Relaxed structures from a DFT study of randomly placed Sc vacancies in ScSi (Cmcm); 6.2 per 100 lattice sites, or 12% of the Sc sites

They can include metastable forms, forms that only their symmetry keeps from distorting, and reference structures, such as a clean host or a free molecule. Many lattices were held, and may come from another functional. Learned potentials proposed many of the starting structures, and made any amorphous part.

A periodic cell (84 Sc and 96 Si atoms), relaxed in PBEsol with the lattice free:
180
Lattice="-13.8062 4.9029 -0.0007 -3.9426 -9.7987 -10.8919 -3.9406 -9.7959 10.8887" pbc="T T T"
Sc -7.893 -8.461 -9.978
Si -15.727 -5.672 -10.023
Si -13.811 -9.015 -8.173
Si -9.863 -9.01 -8.194
Si -5.906 -8.996 -8.16
Sc -17.711 -6.252 -8.176
Sc -9.876 -6.242 -8.182
Si -15.769 -4.103 -8.162
Sc -13.811 -6.263 -8.147
Sc -5.933 -13.337 -6.383
Si -9.805 -10.557 -6.394
Si -5.976 -10.591 -6.401
Sc -11.829 -8.417 -6.364
Sc -7.886 -8.447 -6.365
Si -7.881 -5.696 -6.368
Si -3.956 -5.673 -6.35
Sc -13.773 -3.514 -6.383
Si -13.871 -10.577 -6.319
Sc -15.777 -8.454 -6.332
Sc -3.931 -8.427 -6.334
Si -15.777 -5.677 -6.333
Si -11.831 -5.665 -6.341
Sc -9.886 -3.525 -6.295
Sc -11.8 -11.145 -4.567
Si -5.91 -9.016 -4.554
Sc -17.76 -6.26 -4.55
Si -7.89 -13.897 -4.543
Sc -7.888 -11.16 -4.528
Si -17.758 -9.006 -4.539
Si -13.799 -8.986 -4.547
Si -9.858 -9.005 -4.547
Sc -9.853 -6.268 -4.538
Sc -5.921 -6.272 -4.523
Sc -13.803 -6.233 -4.517
Si -15.699 -4.101 -4.498
Si -11.887 -4.089 -4.504
Si -7.882 -4.107 -4.541
Si -3.901 -4.112 -4.507
Sc -15.775 -1.341 -4.53
Sc -13.809 -13.306 -2.753
Si -13.852 -10.55 -2.753
Si -13.741 -0.785 -2.752
Si -7.905 -15.486 -2.71
Sc -9.862 -13.347 -2.701
Sc -5.916 -13.328 -2.742
Si -17.67 -10.566 -2.743
Si -9.86 -10.6 -2.724
Si -5.927 -10.58 -2.702
Sc -15.785 -8.433 -2.713
Sc -11.825 -8.416 -2.723
Sc -7.874 -8.441 -2.708
Sc -3.964 -8.428 -2.743
Si -15.78 -5.673 -2.709
Si -11.821 -5.674 -2.735
Si -7.892 -5.689 -2.708
Si -3.922 -5.68 -2.712
Sc -9.806 -3.527 -2.695
Sc -5.946 -3.525 -2.729
Si -9.871 -0.794 -2.739
Si -5.971 -0.747 -2.688
Sc -11.817 1.305 -2.73
Si -13.896 0.781 -0.953
Sc -9.861 -16.062 -0.877
Sc -13.787 -16.034 -0.921
Si -19.717 -13.898 -0.928
Si -15.71 -13.923 -0.901
Si -11.896 -13.909 -0.883
Si -7.823 -13.914 -0.873
Sc -15.759 -11.171 -0.88
Sc -11.847 -11.156 -0.928
Sc -7.883 -11.162 -0.891
Sc -19.713 -11.148 -0.931
Si -17.812 -9.023 -0.884
Si -13.788 -8.988 -0.914
Si -9.859 -9.01 -0.905
Si -5.851 -9.009 -0.86
Sc -9.857 -6.268 -0.909
Sc -17.751 -6.246 -0.902
Sc -13.807 -6.228 -0.918
Sc -5.908 -6.24 -0.909
Si -15.781 -4.105 -0.904
Si -11.88 -4.121 -0.938
Si -7.821 -4.115 -0.88
Si -3.958 -4.118 -0.905
Sc -15.751 -1.352 -0.935
Sc -11.862 -1.356 -0.906
Sc -3.941 -1.377 -0.915
Si -9.841 0.778 -0.925
Si -5.932 0.808 -0.888
Sc -13.846 3.542 -0.88
Sc -7.875 -18.226 0.91
Si -15.851 -15.483 0.869
Si -11.845 -15.492 0.907
Si -7.865 -15.496 0.905
Sc -17.758 -13.362 0.894
Sc -9.865 -13.345 0.912
Si -17.741 -10.605 0.901
Si -13.783 -10.576 0.898
Si -9.873 -10.606 0.909
Si -5.904 -10.604 0.908
Sc -15.754 -8.42 0.902
Sc -11.821 -8.418 0.907
Sc -7.904 -8.431 0.913
Si -15.795 -5.687 0.89
Si -11.829 -5.681 0.908
Si -7.862 -5.685 0.908
Si -3.941 -5.677 0.896
Sc -9.873 -3.532 0.856
Sc -1.966 -3.535 0.945
Si -13.793 -0.775 0.898
Si -9.807 -0.77 0.875
Si -5.938 -0.79 0.904
Sc -11.836 1.374 0.872
Sc -7.893 1.361 0.899
Sc -13.779 -3.538 0.952
Si -2.048 -0.785 0.953
Sc -9.86 -16.069 2.693
Si -15.701 -13.932 2.685
Si -11.91 -13.91 2.698
Si -7.822 -13.917 2.686
Sc -15.755 -11.169 2.672
Sc -11.845 -11.16 2.741
Sc -7.878 -11.159 2.706
Sc -19.706 -11.143 2.731
Si -17.816 -9.019 2.682
Si -13.793 -9.01 2.725
Si -9.858 -8.999 2.716
Si -5.844 -9.008 2.678
Sc -13.809 -6.265 2.728
Sc -17.755 -6.246 2.706
Sc -9.852 -6.236 2.722
Sc -5.908 -6.242 2.718
Si -15.839 -4.123 2.686
Si -7.867 -4.12 2.708
Si -4.005 -4.123 2.689
Sc -15.77 -1.367 2.725
Sc -11.811 -1.36 2.706
Si -13.806 0.798 2.738
Si -11.758 -4.12 2.752
Sc -7.93 -1.375 2.766
Sc -9.844 -13.349 4.506
Sc -5.919 -13.32 4.542
Si -13.861 -10.581 4.549
Si -9.839 -10.591 4.531
Si -5.924 -10.585 4.531
Si -17.663 -10.534 4.55
Sc -15.796 -8.453 4.528
Sc -11.825 -8.427 4.53
Sc -7.865 -8.425 4.512
Si -15.793 -5.691 4.531
Si -11.832 -5.688 4.544
Si -7.896 -5.68 4.517
Si -3.927 -5.696 4.516
Sc -13.833 -3.539 4.517
Sc -5.876 -3.524 4.536
Sc -3.947 -8.445 4.565
Si -13.741 -0.793 4.574
Sc -11.801 -11.151 6.32
Sc -13.817 -6.287 6.314
Sc -5.916 -6.257 6.325
Si -11.789 -4.14 6.34
Si -7.945 -4.099 6.302
Sc -7.901 -11.153 6.379
Si -17.816 -9.016 6.381
Si -13.808 -9.015 6.354
Si -9.838 -8.991 6.357
Si -5.92 -9 6.36
Sc -17.745 -6.275 6.38
Sc -9.865 -6.238 6.355
Si -15.782 -4.119 6.371
Sc -15.795 -1.37 6.363
Si -5.92 -10.603 8.173
Sc -11.834 -8.45 8.165
Sc -7.882 -8.408 8.176
Sc -3.951 -8.431 8.171
Si -15.714 -5.702 8.208
Si -11.913 -5.679 8.193
Si -7.866 -5.658 8.158
Sc -13.778 -3.557 8.164
Si -5.912 -9.022 9.993

A periodic cell (84 Sc and 96 Si atoms), relaxed in PBEsol with the lattice free:
180
Lattice="0.0007 0.0001 14.5275 -13.7954 4.9098 -0.0006 -5.9041 -14.7062 -0.0003" pbc="T T T"
Sc -5.902 -13.333 0.933
Si -13.785 -10.587 0.918
Si -9.85 -10.559 0.91
Si -5.932 -10.584 0.883
Sc -15.761 -8.418 0.896
Sc -11.785 -8.399 0.872
Sc -7.895 -8.397 0.912
Sc -3.942 -8.447 0.888
Si -15.718 -5.673 0.924
Si -11.813 -5.694 0.907
Si -7.934 -5.656 0.883
Si -3.844 -5.687 0.859
Sc -5.879 -3.53 0.893
Sc -1.965 -3.534 0.899
Si -13.858 -0.778 0.862
Si -9.873 -0.801 0.914
Si -5.87 -0.809 0.876
Si -2.036 -0.773 0.86
Sc -11.816 1.39 0.897
Sc -7.902 1.355 0.899
Si -11.8 4.137 0.901
Si -7.96 -13.937 2.666
Sc -15.739 -11.156 2.748
Sc -11.816 -11.172 2.708
Sc -7.9 -11.159 2.739
Si -17.722 -8.985 2.727
Si -13.777 -8.993 2.727
Si -9.842 -8.997 2.731
Si -5.92 -8.997 2.709
Sc -5.901 -6.251 2.671
Sc -17.741 -6.24 2.709
Si -11.78 -4.16 2.682
Si -15.72 -4.111 2.695
Si -7.941 -4.123 2.688
Si -3.936 -4.111 2.709
Sc -15.739 -1.373 2.73
Sc -11.858 -1.393 2.684
Sc -7.883 -1.358 2.708
Sc -3.939 -1.352 2.742
Si -13.78 0.793 2.704
Si -9.857 0.796 2.722
Si -5.844 0.775 2.668
Sc -13.815 3.546 2.7
Sc -9.844 -6.24 2.753
Sc -5.928 -13.342 4.523
Si -5.909 -10.594 4.533
Sc -15.75 -8.426 4.541
Sc -7.868 -8.423 4.547
Sc -3.931 -8.43 4.51
Si -15.687 -5.664 4.489
Si -11.893 -5.679 4.501
Si -7.869 -5.672 4.543
Si -3.923 -5.686 4.541
Sc -13.772 -3.559 4.536
Sc -5.917 -3.534 4.509
Si -13.787 -0.795 4.528
Si -9.863 -0.802 4.522
Si -5.928 -0.783 4.538
Si -1.969 -0.78 4.534
Sc -11.822 1.372 4.539
Sc -7.871 1.361 4.524
Si -11.834 4.11 4.532
Si -13.725 -10.577 4.564
Si -9.904 -10.581 4.565
Sc -11.818 -8.473 4.568
Sc -9.846 -3.545 4.581
Sc -1.971 -3.534 4.56
Sc -3.951 1.368 4.563
Si -17.734 -8.998 6.344
Si -5.881 -8.986 6.347
Sc -17.719 -6.249 6.326
Si -15.77 -4.107 6.345
Sc -3.945 -1.371 6.349
Si -7.892 -13.894 6.356
Sc -15.772 -11.157 6.356
Sc -7.864 -11.147 6.367
Si -13.798 -9.018 6.373
Si -9.837 -9.017 6.373
Sc -13.792 -6.288 6.391
Sc -9.857 -6.284 6.357
Sc -5.894 -6.226 6.366
Si -11.817 -4.13 6.354
Si -7.818 -4.107 6.396
Si -4.003 -4.114 6.393
Sc -15.765 -1.355 6.366
Sc -11.822 -1.369 6.361
Sc -7.895 -1.367 6.352
Si -13.784 0.808 6.354
Si -9.843 0.806 6.354
Si -5.918 0.803 6.364
Sc -13.795 3.547 6.358
Sc -5.904 -13.326 8.14
Sc -7.849 -8.419 8.142
Si -13.702 -10.584 8.168
Si -9.939 -10.575 8.179
Si -5.886 -10.571 8.187
Sc -11.807 -8.489 8.191
Sc -15.786 -8.433 8.19
Sc -3.941 -8.435 8.205
Si -15.772 -5.701 8.17
Si -11.818 -5.727 8.182
Si -7.869 -5.691 8.19
Si -3.949 -5.703 8.181
Sc -13.787 -3.542 8.169
Sc -9.862 -3.543 8.187
Sc -1.95 -3.538 8.17
Si -13.782 -0.793 8.172
Si -9.851 -0.798 8.177
Si -5.922 -0.802 8.158
Si -1.985 -0.781 8.179
Sc -11.819 1.372 8.174
Sc -7.879 1.384 8.164
Sc -3.947 1.377 8.184
Si -11.829 4.129 8.186
Si -7.827 -13.927 10.015
Sc -15.767 -11.155 9.989
Sc -7.848 -11.145 9.981
Si -9.765 -9.068 10.002
Si -17.816 -9.009 10.035
Si -13.791 -9.023 9.967
Si -5.954 -9.008 10.045
Sc -17.743 -6.266 9.999
Sc -13.779 -6.289 10.001
Sc -9.838 -6.306 9.97
Sc -5.918 -6.252 10.037
Si -15.754 -4.103 9.998
Si -11.832 -4.134 10.006
Si -7.798 -4.115 9.978
Si -4.002 -4.134 9.981
Sc -15.754 -1.36 9.958
Sc -11.835 -1.368 10.004
Sc -7.877 -1.364 9.992
Sc -3.954 -1.38 9.954
Si -13.781 0.804 9.996
Si -9.838 0.805 9.985
Si -5.926 0.767 9.974
Sc -13.816 3.575 10.014
Si -13.715 -10.591 11.765
Si -9.913 -10.61 11.783
Si -5.911 -10.609 11.807
Sc -11.823 -8.479 11.787
Sc -15.739 -8.445 11.794
Sc -3.88 -8.436 11.84
Si -15.77 -5.696 11.816
Si -3.878 -5.676 11.835
Si -7.941 -5.648 11.834
Sc -9.863 -3.561 11.799
Sc -13.791 -3.523 11.796
Sc -1.971 -3.533 11.781
Si -13.85 -0.754 11.839
Si -9.851 -0.802 11.804
Si -5.87 -0.759 11.838
Si -2.067 -0.761 11.839
Sc -3.967 1.342 11.776
Sc -11.819 1.377 11.805
Sc -7.875 1.364 11.827
Si -11.825 4.105 11.805
Si -11.73 -5.679 11.863
Sc -5.896 -3.519 11.868
Si -7.834 -13.905 13.593
Sc -15.741 -11.155 13.593
Sc -7.902 -11.159 13.593
Si -17.782 -9.009 13.584
Si -13.784 -9.009 13.617
Si -9.776 -9.043 13.574
Si -5.972 -9.004 13.571
Sc -17.736 -6.255 13.63
Sc -13.796 -6.253 13.599
Sc -5.928 -6.245 13.636
Si -7.918 -4.1 13.637
Si -3.897 -4.1 13.612
Sc -11.806 -1.385 13.62
Sc -7.912 -1.361 13.639
Si -13.802 0.821 13.624
Si -9.859 0.791 13.617
Sc -13.797 3.582 13.619
Sc -11.816 -11.189 13.653
Si -15.679 -4.125 13.654
Si -11.891 -4.142 13.677
Si -5.861 0.783 13.658

A periodic cell (84 Sc and 96 Si atoms), relaxed in PBEsol with the lattice free:
180
Lattice="0.0058 9.8115 -10.9283 -0.0275 -9.794 -10.9126 -15.7137 -0.0273 -0.0162" pbc="T T T"
Si -5.909 -0.772 -20.94
Sc -15.717 -1.38 -19.162
Sc -7.88 -1.369 -19.152
Sc -11.767 -1.404 -19.115
Sc -3.949 -1.348 -19.115
Si -13.769 0.759 -19.147
Si -9.809 0.767 -19.149
Si -5.907 0.827 -19.12
Si -1.979 0.798 -19.125
Sc -13.738 -3.568 -17.33
Sc -5.92 -3.51 -17.315
Sc -2.007 -3.531 -17.31
Si -13.751 -0.823 -17.319
Si -9.811 -0.816 -17.313
Si -5.923 -0.78 -17.295
Si -1.985 -0.794 -17.287
Sc -15.723 1.342 -17.299
Sc -11.787 1.341 -17.335
Sc -7.875 1.38 -17.311
Sc -3.954 1.385 -17.284
Sc -9.809 -3.549 -17.24
Sc -9.851 3.504 -15.559
Si -15.724 -4.135 -15.493
Si -11.802 -4.143 -15.479
Sc -15.721 -1.39 -15.488
Sc -11.791 -1.39 -15.492
Sc -3.968 -1.352 -15.467
Si -13.738 0.776 -15.492
Si -9.833 0.778 -15.479
Si -1.989 0.801 -15.464
Si -5.93 0.854 -15.467
Sc -13.733 3.534 -15.472
Si -11.904 5.637 -15.51
Si -7.857 5.711 -15.454
Si -7.802 -4.106 -15.421
Si -4.03 -4.126 -15.439
Sc -7.856 -1.355 -15.45
Sc -1.981 3.546 -15.449
Sc -5.98 3.632 -15.407
Si -15.64 5.663 -15.447
Si -4.028 5.719 -15.418
Sc -9.951 6.369 -13.808
Si -11.803 -5.743 -13.663
Sc -13.766 -3.563 -13.659
Sc -9.857 -3.553 -13.652
Sc -1.977 -3.557 -13.653
Si -13.751 -0.809 -13.67
Si -9.842 -0.805 -13.651
Si -1.993 -0.793 -13.654
Sc -15.715 1.342 -13.671
Sc -11.761 1.37 -13.653
Sc -7.916 1.437 -13.668
Si -15.692 4.072 -13.67
Si -11.706 4.141 -13.667
Si -7.867 -5.686 -13.642
Si -3.863 -5.671 -13.614
Si -0.083 -5.672 -13.62
Si -5.914 -0.695 -13.634
Sc -3.969 1.406 -13.63
Si -3.96 4.135 -13.633
Si -8.088 4.229 -13.594
Sc -1.968 6.248 -13.64
Si -7.799 -4.095 -11.871
Si -4.033 -4.087 -11.862
Sc -15.724 -1.389 -11.857
Sc -11.8 -1.397 -11.85
Sc -13.696 3.556 -11.852
Si -15.585 5.669 -11.9
Sc -15.681 8.406 -11.884
Sc -3.972 8.421 -11.869
Sc -13.753 -6.307 -11.844
Sc -9.829 -6.299 -11.841
Sc -5.91 -6.213 -11.826
Si -11.799 -4.149 -11.842
Si -0.028 -4.1 -11.83
Sc -7.863 -1.323 -11.839
Sc -3.959 -1.344 -11.827
Si -13.738 0.795 -11.849
Si -9.777 0.777 -11.832
Si -1.98 0.804 -11.836
Si -6.001 0.867 -11.786
Sc -1.953 3.545 -11.85
Sc -5.979 3.686 -11.836
Si -11.43 5.571 -11.755
Si -4.028 5.685 -11.827
Sc -7.807 8.322 -11.825
Si -8.691 5.578 -11.662
Si -0.105 -5.692 -10.053
Sc -9.826 -3.543 -10.055
Si -15.694 4.094 -10.054
Sc -1.93 6.251 -10.062
Si -13.657 8.992 -10.082
Si -9.845 8.967 -10.06
Sc -11.793 -8.498 -10.03
Sc -7.868 -8.419 -10.019
Sc -3.942 -8.413 -9.997
Sc -0.025 -8.443 -10.022
Si -11.8 -5.745 -10.027
Si -7.876 -5.668 -10.025
Si -3.876 -5.642 -10.043
Sc -13.776 -3.571 -10.033
Sc -1.999 -3.554 -10.029
Sc -5.92 -3.494 -9.976
Si -13.76 -0.818 -10.03
Si -9.833 -0.783 -10.032
Si -1.979 -0.79 -10.013
Si -5.911 -0.737 -10.005
Sc -15.715 1.343 -10.039
Sc -11.78 1.327 -10.011
Sc -3.932 1.387 -9.995
Si -11.691 4.022 -10.007
Si -7.931 4.126 -10.017
Si -3.932 4.109 -10.044
Sc -13.646 6.226 -10.029
Si -1.965 8.994 -10.046
Sc -5.935 3.586 -8.272
Si -3.978 5.688 -8.256
Sc -13.789 -6.306 -8.239
Sc -9.832 -6.29 -8.219
Sc -5.903 -6.248 -8.194
Si -11.793 -4.133 -8.214
Si -7.898 -4.095 -8.18
Si -3.96 -4.107 -8.171
Si -0.031 -4.126 -8.198
Sc -15.714 -1.401 -8.199
Sc -11.791 -1.398 -8.233
Sc -3.945 -1.353 -8.174
Sc -7.874 -1.341 -8.214
Si -9.734 0.722 -8.188
Si -13.747 0.755 -8.195
Si -6.034 0.797 -8.174
Si -1.966 0.792 -8.188
Sc -13.73 3.496 -8.227
Sc -1.946 3.538 -8.216
Si -11.663 5.605 -8.231
Si -15.679 5.675 -8.235
Si -7.874 5.655 -8.214
Sc -1.997 -6.266 -8.148
Sc -9.769 3.489 -8.148
Si -11.807 -5.725 -6.411
Si -7.899 -5.679 -6.368
Si -0.021 -5.69 -6.35
Sc -13.773 -3.56 -6.437
Sc -5.946 -3.481 -6.374
Si -13.693 -0.809 -6.35
Si -9.83 -0.753 -6.368
Si -1.956 -0.806 -6.36
Si -5.955 -0.726 -6.367
Sc -15.709 1.333 -6.379
Sc -3.938 1.37 -6.382
Si -15.695 4.079 -6.405
Si -11.764 4.056 -6.378
Si -3.933 4.127 -6.407
Si -7.83 4.16 -6.358
Si -3.968 -5.67 -6.326
Sc -9.867 -3.518 -6.335
Sc -1.979 -3.542 -6.306
Sc -11.78 1.294 -6.349
Sc -3.948 -1.348 -4.555
Si -9.667 0.773 -4.6
Si -5.945 0.793 -4.562
Sc -1.959 3.539 -4.592
Sc -15.698 -1.403 -4.522
Si -13.76 0.726 -4.524
Si -1.969 0.787 -4.542
Sc -13.757 3.483 -4.547
Sc -9.793 3.491 -4.537
Sc -5.867 3.55 -4.522
Si -5.978 -0.756 -2.759
Si -9.704 -0.738 -2.802
Sc -11.74 1.249 -2.779
Si -13.615 -0.857 -2.74
Si -1.98 -0.81 -2.72
Sc -7.823 1.375 -2.68
Sc -3.929 1.381 -2.749
Sc -0.021 1.375 -2.717
Si -13.731 0.74 -0.964
Si -9.787 0.714 -0.923
Si -5.865 0.789 -0.913
Si -1.982 0.785 -0.913
